Relaxed structures from a DFT study of these cases:
- an N dangling bond (backed by three Ga) with S in place of the N near the interface of Al2SiO5 on GaN(0001)
- an N dangling bond (backed by three Ga) near the interface of Al2SiO5 on GaN(0001)

They can include metastable forms and reference structures, such as a clean host or a free molecule. Learned potentials proposed many of the starting structures, and made any amorphous part.

A periodic cell (Al30Ga75H3N74O76SSi15, charge +4), relaxed in r2SCAN:
274
Lattice="11.4785 0 0 -0.4415 11.47 0 0.5053 -0.5656 23.5528" pbc="T T T"
N 10.355 7.877 0.045
N 7.266 8.65 0.012
N 1.05 10.151 0.025
N 3.605 0.917 0.053
N 0.497 1.672 0.051
N 2.739 3.951 0.095
N 9.436 10.866 0.06
N 4.937 6.281 0.374
Ga 8.515 0.709 0.476
Ga 5.398 1.445 0.508
Ga 7.564 3.605 0.533
Ga 3.584 7.609 0.543
Ga 10.713 3 0.637
Ga 1.484 5.292 0.646
Ga 10.017 6.045 0.613
Ga 5.912 9.89 0.566
Ga 2.838 10.584 0.619
Ga 2.261 2.184 0.696
Ga 4.501 4.434 0.667
Ga 6.693 6.958 0.673
Ga 0.629 8.368 0.663
Ga 8.982 9.091 0.696
Ga -0.289 11.388 0.701
N 8.504 0.686 2.469
N 5.424 1.433 2.493
N 7.622 3.732 2.502
N 5.885 9.884 2.534
N 2.316 2.19 2.625
N 10.716 2.981 2.588
N 4.53 4.486 2.628
N 1.462 5.294 2.598
N 9.862 6.045 2.556
N 6.752 6.822 2.615
N 3.652 7.569 2.559
N 0.595 8.338 2.596
N 8.978 9.1 2.621
N 2.787 10.616 2.573
N -0.312 11.376 2.626
Ga 6.755 0.192 3.175
Ga 3.669 0.926 3.21
Ga 0.55 1.696 3.248
Ga 8.944 2.461 3.168
Ga 5.871 3.205 3.181
Ga 2.755 3.981 3.23
Ga 11.17 4.76 3.214
Ga 8.086 5.512 3.158
Ga 4.971 6.284 3.208
Ga 1.897 7.059 3.245
Ga 10.303 7.825 3.231
Ga 7.2 8.621 3.222
Ga 4.123 9.363 3.191
Ga 1.031 10.12 3.248
Ga 9.385 10.9 3.214
N 6.74 0.183 5.135
N 8.941 2.467 5.124
N 5.853 3.229 5.134
N 8.066 5.529 5.125
N 3.648 0.932 5.166
N 0.553 1.698 5.194
N 2.757 3.989 5.177
N 11.159 4.765 5.16
N 4.966 6.295 5.154
N 1.89 7.067 5.188
N 10.287 7.833 5.177
N 7.179 8.598 5.167
N 4.094 9.352 5.151
N 1.007 10.124 5.193
N 9.383 10.893 5.165
Ga 11.588 -0.084 5.833
Ga 8.5 0.695 5.792
Ga 5.407 1.451 5.788
Ga 2.321 2.205 5.824
Ga 10.701 2.981 5.788
Ga 7.618 3.741 5.767
Ga 4.526 4.509 5.786
Ga 1.443 5.277 5.808
Ga 9.832 6.045 5.778
Ga 6.73 6.805 5.778
Ga 3.659 7.575 5.814
Ga 0.569 8.35 5.837
Ga 8.948 9.108 5.801
Ga 5.848 9.874 5.799
Ga 2.769 10.623 5.831
N 8.504 0.691 7.737
N 5.392 1.46 7.73
N 10.705 2.978 7.734
N 7.609 3.738 7.715
N 4.511 4.512 7.731
N 1.443 5.279 7.747
N 9.838 6.042 7.722
N 6.716 6.802 7.727
N 5.837 9.868 7.75
N 11.58 -0.096 7.794
N 2.313 2.203 7.784
N 3.652 7.567 7.753
N 0.574 8.358 7.789
N 8.941 9.095 7.754
N 2.759 10.614 7.792
Ga 8.061 5.532 8.32
Ga 6.73 0.197 8.357
Ga 3.651 0.923 8.422
Ga 0.532 1.697 8.402
Ga 8.947 2.475 8.378
Ga 5.833 3.244 8.368
Ga 2.759 4.002 8.402
Ga 11.16 4.757 8.366
Ga 4.953 6.279 8.411
Ga 1.896 7.056 8.408
Ga 10.281 7.824 8.378
Ga 7.166 8.585 8.374
Ga 4.081 9.328 8.445
Ga 9.361 10.877 8.42
Ga 1.001 10.137 8.488
N 8.069 5.549 10.238
N 6.712 0.226 10.278
N 8.944 2.494 10.331
N 5.81 3.265 10.304
N 11.163 4.755 10.305
N 1.89 7.058 10.332
N 10.306 7.81 10.324
N 7.153 8.573 10.32
N 3.637 0.919 10.382
N 0.499 1.691 10.357
N 2.735 4.007 10.358
N 4.936 6.264 10.359
N 4.071 9.303 10.394
N 9.31 10.866 10.384
N 0.98 10.168 10.495
Ga 2.279 2.21 10.894
Ga 7.588 3.794 10.861
Ga 9.825 6.033 10.872
Ga 6.711 6.781 10.907
Ga 5.836 9.893 10.924
Ga 8.441 0.723 10.97
Ga 5.396 1.469 10.951
Ga 10.693 3.006 10.983
Ga 4.492 4.511 11.049
Ga 1.426 5.301 10.973
Ga 0.582 8.328 10.98
Ga 8.912 9.049 10.998
Ga 11.482 -0.064 11.052
Ga 3.631 7.53 11.132
Ga 2.808 10.606 11.132
H 9.098 8.784 12.502
O 5.986 10.331 12.641
O 7.547 3.819 12.699
O 9.772 5.662 12.702
O 6.817 6.404 12.682
O 8.342 1.064 12.835
O 5.446 1.802 12.806
O 2.217 2.076 12.752
O 1.154 5.462 12.849
O 0.926 8.181 12.789
O 11.063 0.353 12.889
O 11.088 3.145 12.876
O 4.149 4.155 12.887
O 3.534 7.087 12.895
O 3.298 10.503 12.894
Al 7.108 2.25 13.421
Al 0.591 1.757 13.497
Al 11.124 4.819 13.488
Al 8.166 5.426 13.503
Al 3.856 2.24 13.597
Al 2.104 6.675 13.79
Al 9.493 0.147 13.884
O 8.098 10.062 14.038
Si 6.405 10.052 14.142
Si 0.509 8.834 14.219
Al 6.333 7.032 14.303
Si 4.248 4.767 14.418
O 1.298 10.228 14.426
Si 2.832 10.823 14.392
O 10.449 8.936 14.508
O 8.114 7.034 14.605
O 3.412 0.929 14.688
O 5.885 8.626 14.653
O 5.524 5.595 14.842
O 8.684 4.462 14.869
Al 8.806 8.617 14.91
O 2.893 5.491 15.038
O 7.132 2.318 15.098
O 4.079 3.258 15.111
O 1.095 7.54 15.108
O 6.448 -0.313 15.213
O 0.67 1.639 15.18
O 11.159 5.199 15.26
O 9.706 0.671 15.492
O 3.504 10.277 15.834
Si 9.716 4.708 16.005
Al 11.524 6.711 16.461
O 8.509 9.183 16.479
Al 0.96 0.729 16.569
Si 6.631 2.404 16.571
Al 5.528 -0.345 16.668
Al 3.51 2.344 16.665
O 5.246 1.509 16.84
O 10.041 3.295 16.788
O 1.721 3.444 16.804
Al 2.703 4.993 16.863
O 9.669 6.066 16.936
O 0.671 10.488 16.867
Al 9.437 1.347 17.029
O 6.522 3.872 17.175
O 2.595 0.918 17.272
O 1.438 6.136 17.407
Al 2.565 10.59 17.372
O 3.87 6.575 17.466
O 6.747 6.809 17.527
O 11.077 8.079 17.469
O 7.73 1.642 17.588
Al 11.676 3.2 17.593
O 3.879 3.83 17.716
O 11.262 1.365 17.871
Si 8.1 9.706 17.902
O 6.501 10.201 17.892
Si 0.327 9.362 18.007
O 9.352 -0.299 18.23
Al 8.436 6.746 18.175
Si 5.313 6.885 18.209
O 1.975 9.002 18.18
O 4.119 10.765 18.204
Al 2.441 7.284 18.372
Al 5.43 4.012 18.494
O 8.37 8.422 18.882
O 11.316 4.195 18.964
O 4.901 8.175 19.105
Al 5.278 9.876 19.13
O 11.212 10.172 19.238
Al 10.721 0.136 19.27
O 8.805 5.35 19.295
O 5.381 5.604 19.302
Al 7.551 1.942 19.44
O 9.207 2.616 19.44
Si 9.83 4.162 19.609
O 6.111 2.935 19.696
O 2.248 6.929 20.01
O 7.446 0.392 20.262
O 10.695 0.936 20.896
O 5.503 10.013 20.927
Al 5.572 6.022 21
O 10.306 3.841 21.206
O 1.767 -0.343 21.287
O 1.465 2.579 21.314
O 2.462 4.706 21.331
O 9.517 7.316 21.259
O 6.406 7.505 21.289
O 3.034 9.154 21.328
O 7.698 2.53 21.393
O 0.372 8.632 21.413
O 8.145 9.822 21.359
Al 9.462 2.231 21.487
O 4.577 2.264 21.465
O 0.48 6.055 21.489
Si 2.426 6.338 21.492
Si 6.888 10.802 21.457
Si 6.09 2.939 21.575
Al 0.575 4.219 21.601
O 4.092 6.749 21.6
Al 8.021 8.108 21.619
Al 4.655 8.522 21.621
Al 0.84 1.009 21.735
Al 3.124 3.14 21.789
O 5.874 4.547 21.763
Si 10.988 7.334 21.838
Si 1.599 9.637 21.794
H 4.072 0.392 22.584
H 9.932 10.23 22.592
S 8.567 5.023 23.133
N 7.222 -0.347 23.241
N 9.503 1.909 23.401
N 2.344 6.531 23.397
N 6.282 2.652 23.481
N 11.768 4.168 23.526
N 4.681 8.779 23.526

A periodic cell (Al30Ga75H3N74O76SSi15), relaxed in r2SCAN:
274
Lattice="11.4785 0 0 -0.4415 11.47 0 0.5053 -0.5656 23.5528" pbc="T T T"
N 3.579 0.915 0.045
N 1.01 10.148 0.037
N 0.477 1.666 0.058
N 2.727 3.959 0.077
N 10.318 7.879 0.069
N 7.233 8.665 0.051
N 9.401 10.864 0.074
Ga 8.471 0.7 0.491
Ga 5.365 1.472 0.516
Ga 7.544 3.615 0.538
Ga 4.527 4.524 0.582
Ga 1.468 5.292 0.64
Ga 10.003 6.041 0.64
Ga 6.605 6.934 0.646
Ga 3.614 7.555 0.553
Ga 5.842 9.873 0.568
Ga 2.819 10.56 0.603
Ga 2.252 2.196 0.692
Ga 10.692 2.997 0.65
Ga 0.609 8.355 0.664
Ga 8.947 9.084 0.726
Ga -0.319 11.384 0.718
N 8.477 0.685 2.479
N 5.399 1.443 2.494
N 7.601 3.732 2.5
N 3.617 7.571 2.549
N 5.848 9.888 2.538
N 2.297 2.197 2.619
N 10.695 2.98 2.596
N 4.519 4.503 2.557
N 1.443 5.297 2.591
N 9.848 6.046 2.578
N 6.721 6.825 2.587
N 0.571 8.339 2.598
N 8.954 9.102 2.643
N 2.761 10.621 2.566
N -0.338 11.381 2.637
Ga 8.051 5.528 3.149
Ga 6.722 0.19 3.179
Ga 3.646 0.927 3.207
Ga 8.917 2.465 3.175
Ga 5.835 3.229 3.167
Ga 2.762 3.998 3.204
Ga 11.159 4.762 3.223
Ga 4.944 6.292 3.18
Ga 1.889 7.066 3.246
Ga 10.284 7.828 3.243
Ga 7.162 8.607 3.215
Ga 4.083 9.347 3.19
Ga 1.01 10.12 3.247
Ga 9.358 10.901 3.228
Ga 0.535 1.702 3.254
N 6.726 0.186 5.139
N 8.928 2.466 5.13
N 5.839 3.233 5.125
N 8.053 5.527 5.119
N 4.951 6.293 5.137
N 3.635 0.933 5.164
N 0.543 1.697 5.2
N 2.749 3.99 5.161
N 11.151 4.76 5.165
N 1.873 7.065 5.189
N 10.274 7.833 5.186
N 7.162 8.599 5.164
N 4.076 9.355 5.153
N 0.993 10.124 5.194
N 9.37 10.894 5.174
Ga 11.578 -0.087 5.837
Ga 8.488 0.693 5.798
Ga 5.396 1.458 5.783
Ga 2.315 2.211 5.819
Ga 10.691 2.978 5.791
Ga 7.604 3.742 5.762
Ga 4.516 4.512 5.776
Ga 1.438 5.273 5.803
Ga 9.82 6.037 5.773
Ga 6.716 6.8 5.763
Ga 3.648 7.571 5.803
Ga 0.561 8.345 5.837
Ga 8.93 9.104 5.801
Ga 5.834 9.87 5.796
Ga 2.76 10.622 5.829
N 8.5 0.69 7.747
N 5.383 1.464 7.73
N 10.698 2.978 7.74
N 7.604 3.736 7.717
N 4.505 4.513 7.727
N 1.438 5.276 7.749
N 9.832 6.039 7.718
N 6.708 6.798 7.716
N 3.647 7.565 7.747
N 5.828 9.871 7.748
N 11.569 -0.095 7.802
N 2.307 2.205 7.787
N 0.571 8.359 7.788
N 8.933 9.096 7.754
N 2.749 10.617 7.792
Ga 6.718 0.199 8.348
Ga 8.053 5.536 8.31
Ga 3.643 0.924 8.417
Ga 0.524 1.698 8.4
Ga 8.937 2.477 8.376
Ga 5.824 3.25 8.363
Ga 2.755 4.006 8.398
Ga 11.153 4.761 8.361
Ga 4.948 6.283 8.401
Ga 1.892 7.059 8.397
Ga 10.276 7.824 8.367
Ga 7.157 8.581 8.363
Ga 4.072 9.329 8.432
Ga 9.35 10.869 8.431
Ga 0.992 10.139 8.481
N 8.073 5.55 10.236
N 6.71 0.228 10.27
N 8.947 2.492 10.336
N 5.813 3.266 10.309
N 11.167 4.756 10.312
N 1.897 7.054 10.329
N 10.307 7.813 10.305
N 7.144 8.57 10.302
N 3.637 0.915 10.388
N 0.502 1.693 10.363
N 2.741 4.006 10.366
N 4.938 6.261 10.359
N 4.07 9.299 10.383
N 9.308 10.858 10.41
N 0.979 10.17 10.496
Ga 5.403 1.467 10.941
Ga 2.286 2.206 10.891
Ga 7.596 3.795 10.851
Ga 9.83 6.041 10.857
Ga 6.716 6.781 10.89
Ga 5.845 9.884 10.898
Ga 8.437 0.716 10.966
Ga 10.697 3.007 10.981
Ga 4.501 4.509 11.047
Ga 1.433 5.3 10.966
Ga 0.582 8.321 10.953
Ga 8.909 9.018 11.01
Ga 11.486 -0.064 11.054
Ga 3.641 7.524 11.118
Ga 2.817 10.59 11.122
H 9.018 8.655 12.488
O 6.003 10.352 12.607
O 7.565 3.834 12.698
O 9.788 5.679 12.703
O 6.829 6.412 12.676
O 8.344 1.088 12.834
O 5.451 1.818 12.8
O 2.227 2.097 12.753
O 0.958 8.175 12.764
O 11.083 0.373 12.904
O 11.093 3.158 12.888
O 4.16 4.165 12.912
O 1.181 5.453 12.867
O 3.567 7.078 12.895
O 3.305 10.425 12.887
Al 7.107 2.266 13.413
Al 0.608 1.779 13.518
Al 11.133 4.834 13.491
Al 8.18 5.437 13.499
Al 3.862 2.241 13.607
Al 2.147 6.663 13.793
Al 9.498 0.175 13.88
O 8.126 10.09 14.011
Si 6.439 10.082 14.097
Si 0.544 8.823 14.19
Al 6.344 7.049 14.285
Si 4.277 4.766 14.445
O 1.326 10.21 14.437
Si 2.869 10.793 14.379
O 10.484 8.901 14.47
O 3.45 0.892 14.64
O 8.121 7.043 14.612
O 5.926 8.655 14.626
O 5.561 5.598 14.847
O 8.731 4.486 14.871
Al 8.829 8.637 14.852
O 7.098 2.414 15.083
O 4.085 3.255 15.134
O 2.95 5.521 15.094
O 1.14 7.539 15.089
O 6.464 -0.271 15.155
O 0.769 1.724 15.194
O 11.183 5.235 15.27
O 9.721 0.732 15.462
O 3.546 10.275 15.842
Si 9.742 4.745 16.024
Al 0.091 6.739 16.446
O 8.626 9.231 16.425
Al 5.604 -0.361 16.648
Al 1.047 0.792 16.559
Si 6.655 2.446 16.578
O 5.286 1.531 16.834
Al 3.594 2.413 16.753
O 10.085 3.332 16.806
O 1.796 3.504 16.925
O 0.748 10.552 16.867
Al 9.479 1.37 16.997
Al 2.79 5.055 16.956
O 9.684 6.093 16.964
O 6.608 3.895 17.237
O 2.67 0.968 17.293
O 1.469 6.178 17.415
O 11.148 8.13 17.42
Al 2.651 10.633 17.393
O 7.76 1.602 17.516
Al 0.238 3.227 17.623
O 3.895 6.632 17.668
O 6.719 6.791 17.712
O 4.002 3.897 17.754
Si 8.138 9.704 17.834
O 6.527 10.141 17.752
O 11.304 1.382 17.863
Si 0.383 9.41 17.978
O 9.359 -0.278 18.231
Al 8.432 6.732 18.24
O 2.021 9.053 18.197
O 4.205 10.813 18.213
Al 2.416 7.324 18.443
Si 5.326 6.915 18.498
Al 5.553 4.086 18.606
O 8.43 8.448 18.831
O 11.307 4.135 19.036
Al 10.747 0.148 19.242
Al 5.441 10.072 19.213
O 11.239 10.191 19.21
O 8.83 5.312 19.302
O 4.979 8.314 19.265
Al 7.53 1.731 19.37
O 9.152 2.55 19.432
O 5.376 5.61 19.529
O 6.148 2.77 19.623
Si 9.794 4.087 19.627
O 7.095 0.083 19.96
O 2.066 6.948 20.044
O 10.683 0.89 20.893
O 5.359 10.028 21.082
O 10.239 3.749 21.224
O 1.75 -0.364 21.295
O 7.657 1.986 21.336
O 1.427 2.562 21.308
O 2.364 4.713 21.32
O 9.427 7.375 21.285
O 2.946 9.066 21.347
O 8.048 9.87 21.345
O 4.562 2.398 21.416
O 6.36 7.495 21.36
O 0.275 8.643 21.443
Al 9.441 2.139 21.514
Si 6.164 2.844 21.498
O 6.455 4.406 21.485
Al 5.628 5.893 21.5
O 0.311 6.019 21.494
Si 2.41 6.348 21.493
O 4.037 6.707 21.502
Al 4.612 8.451 21.535
Si 6.76 10.81 21.474
Al 0.503 4.218 21.608
Al 7.94 8.149 21.693
Al 0.827 0.99 21.752
Al 3.069 3.163 21.785
Si 1.541 9.605 21.811
Si 10.901 7.328 21.859
H 4.047 0.371 22.576
H 9.909 10.22 22.608
S 8.585 5.025 23.166
N 7.178 -0.333 23.255
N 9.485 1.895 23.417
N 6.281 2.647 23.421
N 2.314 6.526 23.378
N 11.747 4.156 23.535
N 5.437 5.742 23.549
N 4.63 8.749 23.504

A periodic cell (Al30Ga75H3N74O76SSi15, charge +1, net moment 1 μB), relaxed in HSE06:
274
Lattice="11.4785 0 0 -0.4415 11.47 0 0.5053 -0.5656 23.5528" pbc="T T T"
N 7.26 8.645 0.034
N 1.043 10.15 0.044
N 3.598 0.919 0.067
N 0.492 1.67 0.061
N 2.737 3.952 0.103
N 10.349 7.875 0.063
N 9.427 10.863 0.074
N 4.93 6.296 0.395
Ga 8.505 0.705 0.492
Ga 5.392 1.447 0.524
Ga 7.556 3.605 0.543
Ga 10.007 6.04 0.635
Ga 3.576 7.614 0.599
Ga 5.902 9.88 0.591
Ga 2.834 10.586 0.641
Ga 2.258 2.189 0.714
Ga 10.706 2.998 0.651
Ga 4.509 4.437 0.669
Ga 1.486 5.294 0.661
Ga 6.699 6.947 0.702
Ga 0.625 8.362 0.681
Ga 8.974 9.089 0.721
Ga -0.298 11.388 0.719
N 8.494 0.687 2.476
N 5.418 1.433 2.501
N 7.614 3.732 2.503
N 5.874 9.883 2.547
N 2.308 2.195 2.635
N 10.707 2.982 2.593
N 4.524 4.484 2.619
N 1.456 5.299 2.604
N 9.854 6.045 2.567
N 6.748 6.826 2.624
N 3.628 7.584 2.577
N 0.584 8.341 2.606
N 8.969 9.101 2.635
N 2.778 10.621 2.586
N -0.322 11.379 2.636
Ga 6.743 0.189 3.192
Ga 3.662 0.931 3.225
Ga 8.932 2.464 3.181
Ga 5.857 3.214 3.194
Ga 2.759 3.991 3.24
Ga 11.167 4.763 3.226
Ga 8.07 5.517 3.174
Ga 4.958 6.29 3.206
Ga 10.293 7.826 3.248
Ga 7.187 8.613 3.244
Ga 4.107 9.358 3.217
Ga 9.375 10.9 3.231
Ga 0.543 1.7 3.262
Ga 1.894 7.067 3.268
Ga 1.021 10.122 3.262
N 6.737 0.183 5.145
N 8.937 2.464 5.131
N 5.851 3.228 5.141
N 8.062 5.524 5.131
N 3.644 0.934 5.174
N 0.548 1.697 5.202
N 2.751 3.991 5.182
N 11.155 4.762 5.164
N 4.959 6.296 5.151
N 1.88 7.067 5.2
N 10.28 7.832 5.185
N 7.173 8.601 5.179
N 4.089 9.358 5.167
N 1.002 10.125 5.2
N 9.378 10.892 5.173
Ga 11.584 -0.086 5.842
Ga 8.497 0.692 5.804
Ga 5.407 1.453 5.796
Ga 2.319 2.208 5.828
Ga 10.698 2.979 5.794
Ga 7.615 3.739 5.775
Ga 4.524 4.51 5.786
Ga 1.44 5.276 5.814
Ga 9.827 6.039 5.782
Ga 6.726 6.801 5.778
Ga 3.655 7.574 5.817
Ga 0.565 8.347 5.844
Ga 8.941 9.105 5.813
Ga 5.845 9.872 5.815
Ga 2.767 10.623 5.841
N 8.499 0.691 7.748
N 5.389 1.461 7.737
N 10.7 2.978 7.739
N 7.607 3.736 7.722
N 4.508 4.514 7.731
N 9.833 6.042 7.721
N 6.711 6.802 7.724
N 11.571 -0.093 7.799
N 2.308 2.205 7.787
N 1.437 5.281 7.752
N 3.648 7.571 7.756
N 0.569 8.362 7.789
N 8.935 9.097 7.759
N 5.832 9.872 7.761
N 2.751 10.618 7.799
Ga 8.054 5.536 8.312
Ga 6.722 0.198 8.362
Ga 3.645 0.928 8.416
Ga 0.525 1.698 8.397
Ga 8.939 2.476 8.377
Ga 5.828 3.249 8.363
Ga 2.754 4.007 8.391
Ga 11.152 4.762 8.358
Ga 4.948 6.286 8.401
Ga 1.89 7.065 8.398
Ga 10.277 7.826 8.372
Ga 7.16 8.584 8.377
Ga 4.074 9.333 8.444
Ga 9.352 10.873 8.428
Ga 0.991 10.14 8.482
N 8.068 5.547 10.235
N 6.71 0.227 10.285
N 8.946 2.493 10.334
N 5.812 3.265 10.304
N 11.161 4.755 10.303
N 1.887 7.063 10.327
N 10.304 7.812 10.307
N 7.141 8.574 10.318
N 3.636 0.925 10.379
N 0.5 1.692 10.358
N 2.732 4.007 10.354
N 4.934 6.265 10.355
N 4.066 9.308 10.396
N 9.304 10.864 10.396
N 0.972 10.171 10.493
Ga 7.593 3.792 10.85
Ga 9.825 6.038 10.848
Ga 5.401 1.471 10.94
Ga 2.282 2.209 10.883
Ga 1.426 5.304 10.944
Ga 6.713 6.779 10.885
Ga 5.842 9.889 10.922
Ga 11.477 -0.063 11.044
Ga 8.441 0.72 10.965
Ga 10.696 3.006 10.968
Ga 4.495 4.509 11.02
Ga 0.574 8.326 10.958
Ga 8.913 9.026 11.005
Ga 3.632 7.526 11.108
Ga 2.806 10.607 11.107
H 9.066 8.716 12.496
O 5.958 10.336 12.643
O 2.222 2.078 12.747
O 7.555 3.822 12.696
O 9.775 5.66 12.688
O 6.823 6.399 12.669
O 8.334 1.077 12.834
O 5.445 1.821 12.802
O 1.155 5.473 12.833
O 0.923 8.193 12.784
O 11.057 0.367 12.89
O 11.098 3.152 12.872
O 4.145 4.164 12.876
O 3.529 7.093 12.884
O 3.256 10.55 12.886
Al 7.104 2.26 13.415
Al 0.593 1.762 13.497
Al 11.13 4.827 13.461
Al 8.174 5.432 13.482
Al 3.855 2.254 13.583
Al 2.099 6.689 13.761
Al 9.481 0.166 13.888
O 8.102 10.081 14.026
Si 6.42 10.06 14.122
Si 0.513 8.839 14.213
Al 6.346 7.039 14.272
Si 4.241 4.786 14.395
O 1.301 10.228 14.447
Si 2.823 10.851 14.384
O 10.462 8.927 14.529
O 8.121 7.043 14.589
O 5.914 8.63 14.642
O 3.433 0.952 14.702
O 5.511 5.62 14.824
O 8.681 4.486 14.868
Al 8.801 8.638 14.874
O 2.89 5.501 15.027
O 7.118 2.33 15.095
O 4.079 3.278 15.098
O 1.105 7.543 15.096
O 6.459 -0.324 15.216
O 0.724 1.641 15.167
O 11.162 5.213 15.238
O 9.685 0.688 15.487
O 3.504 10.294 15.824
Si 9.729 4.722 15.986
Al 11.54 6.722 16.443
Al 0.973 0.733 16.547
O 8.522 9.177 16.46
Al 5.522 -0.345 16.646
Al 3.511 2.34 16.628
Si 6.637 2.396 16.573
O 5.251 1.504 16.832
O 10.05 3.312 16.77
O 1.727 3.454 16.798
Al 2.711 4.987 16.848
O 9.69 6.075 16.925
O 0.697 10.496 16.881
Al 9.432 1.322 17.019
O 6.521 3.858 17.186
O 2.605 0.922 17.274
O 1.45 6.139 17.393
Al 2.577 10.596 17.365
O 3.874 6.558 17.475
O 6.758 6.785 17.549
O 11.112 8.081 17.47
O 7.734 1.636 17.591
Al 11.677 3.194 17.557
O 3.883 3.817 17.7
O 11.266 1.361 17.852
Si 8.119 9.686 17.884
O 6.525 10.178 17.899
Si 0.352 9.365 18.009
O 9.367 -0.313 18.226
Al 8.455 6.735 18.17
Si 5.319 6.86 18.215
O 1.995 9 18.179
O 4.141 10.748 18.19
Al 2.445 7.272 18.381
Al 5.425 3.983 18.5
O 11.328 4.166 18.944
O 8.405 8.407 18.856
O 4.908 8.162 19.086
Al 5.299 9.857 19.124
O 11.231 10.181 19.231
Al 10.733 0.142 19.257
O 8.843 5.336 19.278
O 5.375 5.582 19.303
O 9.214 2.601 19.431
Al 7.553 1.925 19.459
Si 9.851 4.138 19.594
O 6.097 2.891 19.684
O 2.229 6.916 20.014
O 7.431 0.365 20.268
O 10.704 0.935 20.889
O 5.49 9.991 20.927
Al 5.567 6.003 21.006
O 10.323 3.825 21.191
O 1.757 -0.354 21.309
O 1.47 2.578 21.333
O 2.447 4.707 21.345
O 9.51 7.324 21.284
O 6.401 7.487 21.297
O 7.702 2.514 21.366
O 0.362 8.628 21.437
O 3.019 9.138 21.35
O 8.122 9.798 21.37
Al 9.464 2.231 21.495
O 4.568 2.269 21.467
O 0.467 6.054 21.505
Si 2.425 6.343 21.502
Si 6.873 10.782 21.468
Si 6.091 2.935 21.58
Al 0.576 4.22 21.635
O 4.089 6.741 21.593
O 5.888 4.53 21.74
Al 8.005 8.09 21.669
Al 4.643 8.508 21.65
Al 0.841 1.008 21.751
Al 3.124 3.147 21.811
Si 1.59 9.629 21.823
Si 10.978 7.33 21.864
H 4.066 0.399 22.601
H 9.923 10.223 22.609
S 8.568 5.02 23.136
N 7.212 -0.357 23.248
N 9.498 1.904 23.401
N 2.343 6.536 23.399
N 6.281 2.64 23.467
N 11.764 4.168 23.542
N 4.672 8.779 23.539
